Relaxed crystal structures

P2Se5 (P21/c), relaxed in r2SCAN+rVV10:
{"group": "P2_1/c", "cell": {"a": 6.954, "b": 20.427, "c": 5.768, "beta": 113.88}, "sites": [["P", "4e", 0.2228, 0.0475, 0.2989], ["P", "4e", 0.2289, 0.1661, 0.7131], ["Se", "4e", 0.0563, 0.692, 0.1417], ["Se", "4e", 0.0667, 0.6058, 0.432], ["Se", "4e", 0.2303, 0.055, 0.693], ["Se", "4e", 0.4906, 0.6916, 0.872], ["Se", "4e", 0.4885, 0.6053, 0.157]]}

Ga3PSe3 (Pmn21), relaxed in r2SCAN+rVV10:
{"group": "Pmn2_1", "cell": {"a": 3.84, "b": 15.402, "c": 5.511}, "sites": [["Ga", "2a", 0, 0.0594, 0], ["Ga", "2a", 0, 0.5682, 0.0065], ["Ga", "2a", 0, 0.8098, 0.0111], ["P", "2a", 0, 0.9366, 0.2526], ["Se", "2a", 0, 0.1936, 0.2324], ["Se", "2a", 0, 0.4314, 0.2288], ["Se", "2a", 0, 0.6882, 0.2651]]}

Ga3PSe3 (R3m), relaxed in r2SCAN+rVV10:
{"group": "R3m", "cell": {"a": 7.669, "c": 9.459}, "sites": [["Ga", "9b", 0.1568, 0.3136, 0.328], ["P", "3a", 0, 0, 0.2218], ["Se", "9b", 0.1776, 0.3552, 0.5859]]}
